Relaxed structures: amorphous SiO2/HfO2 with an oxide layer of 75% Ga and 25% Po

Each slab has the added oxide between SiO2 below and HfO2 above. Learned potentials melted, quenched and relaxed it. DFT then relaxed only its middle, for up to 12 steps.

A slab (Ga6Hf24O109Po2Si24), relaxed in r2SCAN:
165
Lattice="10.5 0 0 0 10.5 0 0 0 29" pbc="T T F"
O 9.567 7.525 5.2
O 6.724 8.22 5.179
O 1.742 6.793 5.656
O 4.538 7.1 5.7
Si 8.147 7.855 5.968
Si 5.357 8.448 6.117
Si 0.199 6.823 6.178
O 7.968 3.675 6.349
O 10.166 5.298 6.428
Si 3.17 6.574 6.428
O 4.016 9.436 6.459
O 6.979 1.038 6.641
O 5.403 3.307 6.629
O 3.407 5.007 6.68
O 7.877 6.436 6.813
O 8.493 9.266 6.75
Si 6.842 2.643 6.977
Si 8.683 5.002 7.034
O 6.141 8.973 7.474
Si 7.304 10.127 7.462
Si 4.506 4.257 7.596
O 0.11 7.643 7.58
O 3.148 7.397 7.833
Si 3.329 9.028 7.908
O 1.824 9.548 8.157
O 5.345 5.358 8.509
O 6.963 2.756 8.587
O 3.683 3.305 8.607
O 8.854 4.557 8.608
Si 0.592 8.653 8.744
O 7.638 0.006 8.988
O 9.391 1.949 9.234
O 4.172 9.455 9.224
O 10.077 9.801 9.228
Si 8.362 3.194 9.317
Si 9.03 0.404 9.72
O 0.969 7.59 9.9
Si 3.22 3.741 10.136
Si 5.373 5.785 10.076
O 1.771 4.481 10.208
O 4.815 7.245 10.393
O 6.898 5.727 10.586
Si 4.358 8.764 10.681
O 4.38 4.713 10.761
Ga 0.919 5.988 10.76
O 8.357 3.602 10.894
O 3.315 2.411 11.107
O 8.946 0.558 11.332
O 9.499 6.038 11.282
O 5.53 9.575 11.443
Si 8.106 5.141 11.473
O 7.887 8.418 11.569
O 3.03 8.755 11.612
Ga 9.483 7.871 12.141
O 0.38 9.016 12.111
Po 10.101 1.933 12.385
O 1.433 6.667 12.436
Si 6.721 9.091 12.423
Si 1.767 8.3 12.521
Si 3.961 2.53 12.606
O 5.561 2.615 12.728
O 7.672 4.918 12.995
O 3.35 3.927 13.192
O 0.62 4.234 13.342
O 7.173 10.235 13.547
O 3.393 1.372 13.601
O 8.649 2.404 13.676
O 6.114 8.132 13.651
O 9.488 7.144 13.843
O 0.167 0.806 13.851
Hf 6.852 3.378 13.974
Si 2.064 4.114 14.113
O 2.089 8.52 14.104
Ga 0.311 5.908 14.15
O 2.131 5.586 14.821
Si 6.407 9.322 14.753
Si 2.869 1.557 15.148
O 1.917 2.891 15.152
O 5.821 4.359 15.319
O 5.166 10.103 15.385
Si 1.6 9.192 15.514
O 2.079 0.235 15.569
Po 9.102 1.004 15.582
O 7.116 1.923 15.583
O 4.64 6.708 15.647
O 0.024 8.986 15.766
Hf 9.043 7.389 15.887
O 7.541 9.042 15.903
O 10.296 5.775 16.014
O 7.327 6.364 16.004
Si 5.851 5.773 16.118
O 4.03 2.055 16.185
Ga 2.942 6.572 16.177
Ga 5.607 1.17 16.309
O 9.872 2.675 16.374
O 2.515 8.337 16.638
Hf 0.246 3.965 17.65
O 2.405 5.546 17.648
O 8.649 0.273 17.672
O 5.462 5.422 17.73
O 8.925 7.779 17.838
O 5.653 0.177 17.885
O 2.07 3.047 18.018
O 5.623 8.134 17.997
O 2.409 0.148 18.115
O 5.791 2.917 18.084
O 8.88 4.756 18.156
Hf 7.377 9.088 18.199
Hf 3.888 9.329 18.238
Hf 3.91 3.829 18.271
Ga 7.341 3.844 18.672
O 10.463 2.415 19.009
Hf 1.877 1.433 19.406
Hf 9.134 6.479 19.436
O 3.61 7.657 19.372
Hf 9.156 1.014 19.488
Hf 1.952 6.46 19.509
Hf 5.566 6.632 19.451
O 0.359 7.531 19.538
Hf 5.679 1.344 19.568
O 3.853 2.322 19.631
O 7.577 2.332 19.697
O 0.449 5 19.719
O 7.377 7.614 19.716
O 3.915 5.076 19.881
O 7.121 5.147 19.95
O 7.347 10.287 19.91
O 0.366 0.055 20
O 4.202 10.247 19.976
O 2.114 1.006 21.59
O 5.626 1.007 21.587
O 9.119 1.013 21.588
O 2.122 6.255 21.583
O 5.617 6.258 21.585
O 9.118 6.261 21.582
O 2.12 3.726 21.779
O 5.619 3.728 21.775
O 9.119 3.733 21.783
O 2.117 8.978 21.78
O 5.618 8.98 21.784
O 9.118 8.983 21.779
Hf 0.37 4.845 22.065
Hf 3.869 4.844 22.066
Hf 7.368 4.847 22.065
Hf 0.368 10.098 22.072
Hf 3.868 10.092 22.07
Hf 7.368 10.098 22.072
Hf 2.118 2.259 23.173
Hf 5.62 2.261 23.17
Hf 9.118 2.26 23.174
Hf 2.117 7.506 23.169
Hf 5.617 7.507 23.171
Hf 9.117 7.511 23.167
O 0.366 0.965 23.548
O 3.87 0.964 23.54
O 7.372 0.966 23.548
O 0.37 6.214 23.537
O 3.869 6.212 23.541
O 7.367 6.215 23.54
O 0.37 3.408 23.597
O 3.869 3.406 23.596
O 7.366 3.409 23.594
O 0.366 8.655 23.596
O 3.865 8.654 23.599
O 7.368 8.656 23.597

A slab (Ga6Hf24O109Po2Si24), relaxed in r2SCAN:
165
Lattice="10.5 0 0 0 10.5 0 0 0 29" pbc="T T F"
O 8.241 4.316 5.201
O 5.349 4.508 5.333
O 0.232 5.026 5.32
O 10.277 2.437 5.722
O 2.716 5.594 5.734
O 0.695 7.567 5.79
Si 9.689 3.949 5.906
Si 6.854 4.629 6.015
O 0.072 10.287 5.969
Si 1.188 6.043 6.138
O 2.595 9.152 6.149
O 8.18 1.117 6.162
Si 3.985 4.705 6.259
O 5.634 1.477 6.382
Si 9.772 1.103 6.521
O 3.477 3.138 6.497
O 6.851 6.189 6.525
Si 0.996 9.025 6.457
O 5.046 8.304 6.962
Si 7.044 1.832 7.077
Si 4.295 1.884 7.195
O 6.988 3.467 7.167
Si 3.743 9.258 7.299
O 3.729 0.395 7.512
O 9.613 4.097 7.533
O 4.532 5.652 7.509
Si 5.669 6.847 7.465
O 0.929 5.877 7.749
O 0.747 9.041 8.068
O 9.845 1.242 8.172
O 7.288 1.22 8.573
O 4.702 2.615 8.579
Si 10.188 5.199 8.572
O 3.22 8.6 8.692
O 8.946 6.193 8.856
O 6.398 7.083 8.89
Si 8.703 1.418 9.346
Si 1.718 8.443 9.3
O 3.248 4.501 9.82
Si 7.632 6.454 9.753
O 1.794 6.909 9.831
O 0.502 4.676 9.888
Si 4.179 3.144 10.021
O 8.381 2.816 10.147
O 7.125 5.069 10.335
Si 1.942 5.364 10.324
O 9.126 0.31 10.445
O 1.374 9.289 10.632
O 3.226 2.082 10.797
O 5.571 3.247 10.84
Si 7.163 3.584 10.98
O 7.718 7.468 11.031
O 7.032 0.873 11.758
O 2.122 5.453 11.92
Po 5.839 7.537 11.948
Si 8.561 0.336 11.97
O 5.312 9.461 12.017
Si 1.72 9.29 12.226
Si 3.146 1.644 12.371
O 2.445 0.189 12.519
O 7.556 3.669 12.526
O 2.561 7.936 12.576
O 8.491 9.338 12.611
Si 5.853 0.349 12.737
O 4.663 1.397 12.872
O 9.382 1.274 12.976
Si 2.676 6.394 13.119
O 0.456 9.257 13.218
O 2.489 2.797 13.26
O 4.313 6.16 13.325
Ga 8.929 2.983 13.451
Si 9.508 8.767 13.733
O 10.35 4.024 13.759
O 6.316 7.486 13.906
O 9.521 7.21 14.107
O 6.528 0.133 14.159
O 2.041 5.797 14.461
Hf 1.504 3.829 14.635
Si 4.987 6.872 14.743
O 3.803 7.943 15.024
O 9.136 9.387 15.227
O 8.638 2.648 15.287
Ga 5.85 0.007 15.789
O 1.624 2.29 15.93
O 5.351 5.816 15.879
Hf 9.851 6.754 16.029
Po 9.268 0.705 16.152
O 4.697 1.371 16.361
O 8.15 5.514 16.369
O 5.81 8.857 16.438
O 0.292 5.05 16.455
O 0.997 7.943 16.492
Ga 2.853 8.291 16.5
Ga 9.023 3.903 16.56
Ga 2.823 1.277 16.819
O 7.36 0.646 16.871
O 2.496 9.97 17.26
Hf 6.387 5.123 17.49
O 7.372 3.297 17.59
O 3.846 7.513 17.922
O 9.405 7.351 17.959
O 9.787 10.322 18.028
Hf 5.895 1.891 18.107
O 4.932 3.69 18.111
O 9.856 3.51 18.167
O 6.716 6.905 18.269
Hf 5.671 8.572 18.363
O 5.128 0.023 18.528
Hf 0.565 8.67 18.459
O 2.792 1.71 18.642
Ga 0.469 5.061 18.556
O 1.274 6.789 18.917
O 2.011 4.364 19.075
O 7.332 1.622 19.544
O 7.359 5.039 19.523
Hf 3.453 0.066 19.645
Hf 8.304 6.95 19.625
O 7.349 8.931 19.561
Hf 8.519 3.371 19.662
Hf 3.589 3.554 19.651
Hf 3.086 7.048 19.737
O 2.055 9.056 19.745
Hf 8.624 0.041 19.753
O 9.795 5.325 20.086
O 4.332 5.428 20.148
O 9.769 1.727 20.24
O 4.667 1.825 20.212
O 4.512 8.646 20.164
O 9.834 8.763 20.158
O 3.374 0.036 21.805
O 8.625 0.039 21.808
O 3.377 3.543 21.806
O 8.626 3.536 21.807
O 3.375 7.038 21.806
O 8.625 7.04 21.806
O 0.652 0.036 22.003
O 5.905 0.039 22.003
O 0.656 3.537 22.003
O 5.904 3.538 22.004
O 0.654 7.033 22.003
O 5.904 7.039 22.002
Hf 4.793 1.787 22.287
Hf 10.041 1.788 22.289
Hf 4.79 5.288 22.29
Hf 10.041 5.285 22.29
Hf 4.79 8.789 22.288
Hf 10.04 8.785 22.289
Hf 2.127 0.035 23.39
Hf 7.379 0.037 23.394
Hf 2.128 3.537 23.393
Hf 7.378 3.537 23.393
Hf 2.128 7.035 23.393
Hf 7.376 7.038 23.392
O 0.983 1.787 23.816
O 3.425 1.789 23.758
O 6.232 1.787 23.818
O 8.675 1.79 23.765
O 0.981 5.285 23.819
O 3.424 5.29 23.765
O 6.231 5.289 23.817
O 8.672 5.288 23.761
O 0.984 8.785 23.813
O 3.425 8.787 23.763
O 6.233 8.79 23.816
O 8.676 8.788 23.765

A slab (Ga6Hf24O109Po2Si24), relaxed in r2SCAN:
165
Lattice="10.5 0 0 0 10.5 0 0 0 29" pbc="T T F"
O 6.974 1.133 5.257
O 4.211 0.313 5.438
O 9.504 0.503 5.447
O 8.792 3.213 5.447
O 1.548 0.157 5.481
Si 8.408 1.641 5.846
O 10.424 8.464 5.975
Si 5.689 0.572 6.108
O 9.564 5.928 6.095
Si 0.152 10.073 6.141
Si 2.854 0.858 6.153
O 3.076 2.492 6.228
Si 8.686 4.574 6.392
O 7.142 5.053 6.374
O 6.045 9.573 6.602
Si 9.586 7.378 6.872
O 4.683 4.481 6.99
O 8.088 7.968 6.971
O 5.433 1.809 7.144
Si 4.251 2.934 7.29
Si 5.97 5.375 7.437
O 8.391 1.663 7.48
O 5.741 6.997 7.516
Si 6.633 8.383 7.515
O 2.651 0.529 7.763
O 0.504 2.255 7.819
O 0.215 10.229 7.776
O 9.149 4.119 7.886
Si 9.465 2.589 8.282
Si 1.196 0.878 8.397
O 10.138 7.206 8.405
O 3.826 2.789 8.83
O 6.43 4.784 8.873
O 6.766 9.087 8.957
O 5.713 0.917 9.563
O 9.197 2.198 9.837
O 1.455 0.675 9.926
Si 4.712 2.106 10.043
Si 10.164 7.435 10.006
Si 6.078 9.967 10.143
Si 6.16 4.71 10.474
O 8.676 7.797 10.533
O 0.537 8.727 10.515
O 0.157 6.023 10.636
O 5.684 3.196 10.712
O 0.723 3.293 10.839
O 2.562 5.129 10.858
O 5.018 5.758 10.97
O 4.719 9.508 10.958
Si 0.968 10.176 11.099
O 3.777 1.464 11.211
Si 10.008 2.25 11.253
Si 1.037 4.82 11.275
O 7.242 9.948 11.28
O 7.412 5.038 11.452
O 10.373 0.702 11.74
Si 7.949 8.586 11.752
Si 3.759 5.39 11.918
Si 3.8 10.474 11.914
O 2.272 9.944 12.029
O 6.902 7.5 12.386
O 9.295 2.914 12.514
O 4.099 4.036 12.747
Si 7.536 6.024 12.733
O 0.97 4.8 12.927
O 8.993 8.958 12.949
O 9.136 6.321 12.997
O 3.282 6.501 13
O 4.333 0.245 13.415
Si 9.607 7.697 13.777
O 0.7 7.757 13.771
Ga 10.172 3.512 13.99
Po 3.404 2.698 14.126
O 7.051 5.514 14.185
Hf 1.789 6.231 14.239
O 1.077 2.71 14.881
O 8.621 3.357 15.082
O 8.936 7.554 15.241
Ga 4.445 10.459 15.235
O 5.184 2.88 15.266
O 3.002 4.388 15.281
O 0.043 5.168 15.319
O 6.237 0.328 15.584
Hf 8.314 5.374 15.708
O 4.568 8.729 15.753
O 3.051 0.945 15.917
O 2.381 7.001 16.048
Hf 7.332 2.097 16.13
O 4.937 6.231 16.165
Po 7.358 9.02 16.181
O 8.63 0.162 16.415
Si 3.924 7.428 16.431
Hf 1.332 3.991 16.52
Hf 4.846 4.35 16.737
O 6.919 4.044 16.863
O 7.552 6.597 17.086
Ga 2.197 0.95 17.581
O 8.852 2.525 17.606
O 2.971 4.903 17.705
O 1.128 2.484 17.795
Ga 9.54 0.871 17.947
O 6.625 1.654 17.989
O 4.101 2.792 18.013
O 0.404 4.997 18.034
O 3.679 7.702 18.044
O 0.263 7.688 18.136
O 6.958 8.801 18.163
O 0.675 10.482 18.189
Hf 1.841 6.577 18.452
O 3.511 0.183 18.634
Ga 5.043 1.341 18.865
O 5.464 5.14 18.854
Hf 7.082 6.618 18.985
Hf 7.518 3.299 19.168
O 8.244 5.096 19.301
O 8.95 10.41 19.436
Hf 0.023 8.971 19.532
Hf 0.526 3.707 19.608
Hf 3.787 4.088 19.611
Hf 4.059 8.978 19.636
Ga 7.336 9.622 19.865
O 5.625 10.361 19.915
O 2.05 5.294 20.014
O 8.794 7.884 20.046
O 2.068 8.139 20.002
O 2.172 2.689 20.111
O 5.559 2.725 20.108
O 9.248 2.691 20.082
O 5.609 7.721 20.097
O 0.331 3.844 21.725
O 3.823 3.845 21.722
O 7.334 3.843 21.724
O 0.329 9.093 21.718
O 3.827 9.092 21.717
O 7.335 9.092 21.719
O 0.328 1.316 21.919
O 3.825 1.316 21.916
O 7.331 1.315 21.914
O 0.326 6.564 21.917
O 3.829 6.564 21.917
O 7.327 6.563 21.913
Hf 2.077 2.431 22.208
Hf 5.578 2.429 22.201
Hf 9.079 2.433 22.206
Hf 2.077 7.679 22.199
Hf 5.579 7.679 22.202
Hf 9.078 7.681 22.2
Hf 0.327 5.094 23.311
Hf 3.826 5.093 23.308
Hf 7.327 5.095 23.308
Hf 0.327 10.341 23.305
Hf 3.826 10.34 23.303
Hf 7.33 10.344 23.304
O 2.076 0.987 23.734
O 5.578 0.988 23.726
O 9.077 0.99 23.733
O 2.079 3.797 23.684
O 5.574 3.798 23.672
O 9.082 3.799 23.683
O 2.076 6.24 23.732
O 5.579 6.241 23.734
O 9.074 6.242 23.731
O 2.08 9.044 23.674
O 5.579 9.047 23.672
O 9.081 9.047 23.675

A slab (Ga6Hf24O109Po2Si24), relaxed in r2SCAN:
165
Lattice="10.5 0 0 0 10.5 0 0 0 29" pbc="T T F"
O 3.003 5.303 5.388
O 2.218 7.992 5.422
O 0.328 6.162 5.621
O 0.389 10.054 5.659
O 3.948 2.685 5.942
Si 1.937 6.441 5.926
O 3.007 0.001 5.951
O 8.006 0.011 6.08
O 9.13 8.247 6.148
Si 4.059 4.326 6.234
O 5.602 4.932 6.168
Si 1.809 9.397 6.184
O 8.254 5.712 6.386
Si 9.46 9.825 6.442
Si 9.542 6.713 6.5
Si 3.913 1.186 6.661
O 5.473 0.71 6.817
Si 6.841 5.403 7.166
Si 6.946 0.243 7.323
O 2.064 6.485 7.552
O 3.537 4.511 7.715
O 1.465 8.93 7.747
O 9.767 10.467 7.933
O 6.519 6.773 7.989
O 10.076 6.903 8.026
O 3.166 1.264 8.106
O 7.048 4.171 8.221
O 6.835 9.361 8.193
O 7.665 1.368 8.274
Si 1.074 7.456 8.387
Si 9.141 1.09 8.949
Si 6.793 7.977 9.048
O 10.055 2.446 9.184
Si 4.001 4.528 9.271
Si 3.202 1.754 9.646
O 4.226 2.99 9.695
O 5.372 5.216 9.757
Si 6.764 4.393 9.853
O 5.405 8.103 9.902
O 0.504 4.764 9.991
O 1.267 7.323 9.965
O 2.958 5.326 10.138
O 8.036 7.831 10.055
O 1.826 2.361 10.246
Si 0.422 3.175 10.291
O 9.259 0.328 10.424
O 3.776 0.584 10.593
O 7.861 5.33 10.567
Si 1.531 5.849 10.575
O 6.558 3.177 10.935
Si 7.912 6.772 11.306
Si 5.249 8.005 11.493
O 10.165 3.13 11.698
O 3.822 7.396 11.924
Si 9.695 10.292 11.919
Si 4.261 0.297 12.116
O 6.499 7.149 12.052
O 5.262 9.491 12.147
O 1.618 6.003 12.185
O 0.21 9.03 12.242
O 9.111 6.874 12.32
Si 5.811 2.996 12.38
O 0.356 0.866 12.56
O 5.383 1.424 12.575
O 4.465 3.841 12.678
O 8.391 10.152 12.828
Si 2.772 6.829 12.972
O 3.032 0.073 13.081
Si 0.155 2.421 13.055
Ga 1.422 9.855 13.485
O 6.845 3.402 13.598
O 1.501 3.068 13.654
O 10.198 5.133 13.933
O 1.934 7.909 13.882
O 9.473 2.347 14.123
Po 10.133 7.06 14.079
O 3.433 5.973 14.174
Ga 3.903 4.143 14.364
Po 6.801 10.246 14.366
O 6.934 6.003 14.493
Si 6.807 4.441 14.857
Ga 1.119 4.32 14.968
O 0.763 9.935 15.189
O 4.975 0.042 15.309
O 5.347 4.245 15.617
Ga 6.195 7.088 15.744
O 7.239 8.635 15.701
O 7.956 0.581 15.83
O 2.854 3.955 15.822
O 1.109 6.158 15.79
Ga 2.804 7.039 15.833
O 4.548 7.859 15.84
O 7.953 4.071 15.934
Hf 9.127 2.285 16.03
O 0.151 3.637 16.38
O 2.456 8.503 16.973
Hf 4.294 9.762 16.985
Hf 0.855 9.893 17.136
O 10.248 1.173 17.312
Ga 7.742 9.667 17.344
O 6.386 6.176 17.369
O 9.51 9.059 17.44
O 2.669 0.412 17.52
O 2.888 6.021 17.525
Hf 4.282 4.336 17.622
O 9.541 6.136 17.607
O 6.123 0.05 17.748
O 4.435 2.377 17.783
Hf 0.864 4.962 17.793
O 8.013 2.519 17.859
Hf 7.98 4.658 18.029
O 2.402 3.7 18.533
O 6.126 3.915 18.641
O 4.508 8.451 18.687
O 9.848 3.876 18.846
O 7.631 8.448 18.84
Hf 6.169 1.795 18.924
Hf 2.791 1.778 19.022
Hf 2.676 7.442 19.02
Hf 9.591 7.59 18.985
O 0.935 8.578 18.966
Hf 9.633 1.902 19.141
Hf 6.066 7.197 19.143
O 0.989 6.107 19.499
O 7.963 0.837 19.63
O 0.945 1.008 19.583
O 4.397 5.971 19.551
O 7.875 5.996 19.602
O 4.461 0.853 19.684
O 2.681 2.022 21.235
O 6.178 2.023 21.231
O 9.679 2.024 21.232
O 2.682 7.27 21.218
O 6.185 7.273 21.217
O 9.688 7.27 21.216
O 2.685 4.74 21.418
O 6.183 4.744 21.41
O 9.683 4.743 21.416
O 2.683 9.995 21.422
O 6.182 9.997 21.426
O 9.684 9.997 21.42
Hf 0.933 0.611 21.714
Hf 4.432 0.612 21.718
Hf 7.934 0.612 21.715
Hf 0.935 5.858 21.698
Hf 4.434 5.859 21.697
Hf 7.934 5.861 21.696
Hf 2.684 3.275 22.816
Hf 6.183 3.279 22.811
Hf 9.681 3.276 22.814
Hf 2.683 8.519 22.806
Hf 6.184 8.521 22.808
Hf 9.685 8.519 22.803
O 0.929 1.977 23.188
O 4.434 1.98 23.192
O 7.931 1.982 23.187
O 0.933 4.42 23.232
O 4.434 4.425 23.232
O 7.93 4.426 23.23
O 0.933 7.222 23.174
O 4.437 7.227 23.169
O 7.936 7.228 23.169
O 0.933 9.664 23.235
O 4.43 9.668 23.241
O 7.936 9.668 23.236

A slab (Ga6Hf24O109Po2Si24), relaxed in r2SCAN:
165
Lattice="10.5 0 0 0 10.5 0 0 0 29" pbc="T T F"
O 2.867 2.865 5.426
O 5.545 3.432 5.393
O 0.218 3.483 5.388
O 0.972 0.906 5.524
O 7.656 1.917 5.462
O 0.403 8.743 5.581
O 8.999 10.304 5.581
O 10.279 6.094 5.699
O 8.203 4.44 5.797
Si 1.363 2.436 5.915
Si 7.058 3.302 6.01
Si 9.795 4.607 6.149
O 2.228 7.192 6.111
Si 0.024 10.211 6.103
Si 7.805 0.562 6.326
Si 4.264 2.882 6.272
Si 0.621 7.326 6.322
O 6.435 10.212 6.322
O 4.045 9.175 6.571
O 4.459 1.349 6.801
Si 3.308 7.849 7.12
Si 5.028 10.358 7.104
O 4.31 6.599 7.41
O 1.403 2.57 7.536
O 4.238 3.925 7.53
O 6.815 3.069 7.58
O 0.079 10.281 7.74
O 10.083 4.404 7.76
O 8.265 0.832 7.871
O 2.075 5.135 7.941
O 0.199 7.421 7.906
Si 3.682 5.298 8.163
Si 1.043 3.939 8.336
O 2.537 8.238 8.509
O 5.268 10.115 8.684
Si 9.358 0.05 8.792
Si 6.979 3.697 9.061
O 7.219 5.3 9.189
Si 1.153 7.731 9.155
O 8.538 9.251 9.365
O 4.002 5.549 9.707
O 8.254 3.093 9.838
O 5.605 3.384 9.857
O 0.971 3.635 9.918
O 9.635 0.942 10.101
O 6.913 0.966 10.134
O 0.343 8.742 10.123
O 1.36 6.488 10.157
Si 5.704 10.419 10.251
Si 8.277 1.686 10.628
O 8.698 6.979 10.595
Si 9.284 8.467 10.562
Si 7.415 6.003 10.653
O 6.024 6.865 10.888
O 3.253 3.023 10.982
O 4.405 0.347 11.085
Si 4.567 6.206 11.077
Si 4.767 3.478 11.218
Si 1.737 3.484 11.338
O 6.426 9.335 11.361
Si 1.833 6.489 11.706
O 3.374 7.069 11.732
O 7.595 4.989 11.892
O 4.793 4.902 11.999
O 1.741 4.923 12.123
O 9.312 8.992 12.118
O 8.238 1.829 12.205
O 1.148 2.331 12.278
O 5.509 2.561 12.312
O 1.187 10.175 12.503
O 0.942 7.471 12.613
Ga 4.54 1.057 12.751
Si 0.269 8.926 12.94
Hf 7.43 3.415 13.106
Si 1.474 1.087 13.293
Po 6.764 9.271 13.35
O 3.053 1.033 13.734
O 6.078 0.597 13.868
O 5.044 8.602 14.085
O 8.939 3.355 14.255
O 10.482 8.996 14.502
O 0.504 1.183 14.559
O 6.197 3.324 14.753
Hf 9.747 2.227 15.666
Hf 4.02 9.162 15.808
O 2.604 7.494 15.932
O 8.21 0.518 16.026
Hf 6.457 1.481 15.97
O 0.595 3.587 16.032
O 10.223 6.877 16.149
O 7.122 6.2 16.285
Hf 0.77 8.591 16.256
O 5.106 0.125 16.482
Hf 6.224 4.433 16.486
Ga 0.23 5.211 16.519
O 2.338 10.006 16.52
O 7.856 3.081 16.587
O 5.137 2.701 17.059
O 4.593 5.385 17.489
O 4.569 8.257 17.503
O 9.906 9.188 17.621
O 9.804 1.686 17.823
O 9.319 5.075 17.849
Hf 3.067 6.763 17.773
Po 8.332 7.038 17.753
O 1.478 5.579 17.946
Ga 8.467 0.038 18.032
O 7.198 9.126 18.246
O 6.977 1.353 18.401
O 2.73 1.518 18.433
Ga 8.141 2.878 18.437
O 1.791 8.274 18.427
O 6.825 4.241 18.525
Ga 2.632 10.104 18.459
Hf 4.676 1.803 18.766
Hf 5.61 8.563 19.237
O 6.729 6.801 19.264
Hf 0.649 1.744 19.39
Hf 0.156 4.999 19.405
Hf 5.37 5.205 19.384
Ga 0.108 8.906 19.488
O 4.322 10.232 19.512
O 1.399 3.513 19.672
O 4.1 6.91 19.706
O 9.775 7.045 19.691
O 1.338 10.362 19.737
O 9.319 3.358 19.804
O 4.351 3.464 19.788
O 9.282 10.392 19.802
O 0.086 1.679 21.435
O 5.335 1.679 21.433
O 0.088 5.18 21.436
O 5.337 5.181 21.436
O 0.087 8.679 21.435
O 5.337 8.679 21.436
O 2.808 1.677 21.63
O 8.059 1.677 21.629
O 2.808 5.175 21.63
O 8.059 5.176 21.631
O 2.809 8.675 21.631
O 8.058 8.676 21.631
Hf 3.922 3.426 21.919
Hf 9.174 3.426 21.919
Hf 3.923 6.926 21.92
Hf 9.173 6.927 21.919
Hf 3.922 10.426 21.918
Hf 9.172 10.426 21.918
Hf 1.336 1.675 23.019
Hf 6.586 1.675 23.019
Hf 1.337 5.175 23.021
Hf 6.587 5.175 23.02
Hf 1.337 8.673 23.02
Hf 6.587 8.674 23.019
O 0.04 3.428 23.393
O 2.482 3.425 23.444
O 5.291 3.429 23.391
O 7.732 3.424 23.443
O 0.04 6.93 23.395
O 2.481 6.922 23.443
O 5.29 6.929 23.394
O 7.731 6.924 23.443
O 0.041 10.428 23.392
O 2.482 10.424 23.441
O 5.29 10.43 23.392
O 7.732 10.424 23.442
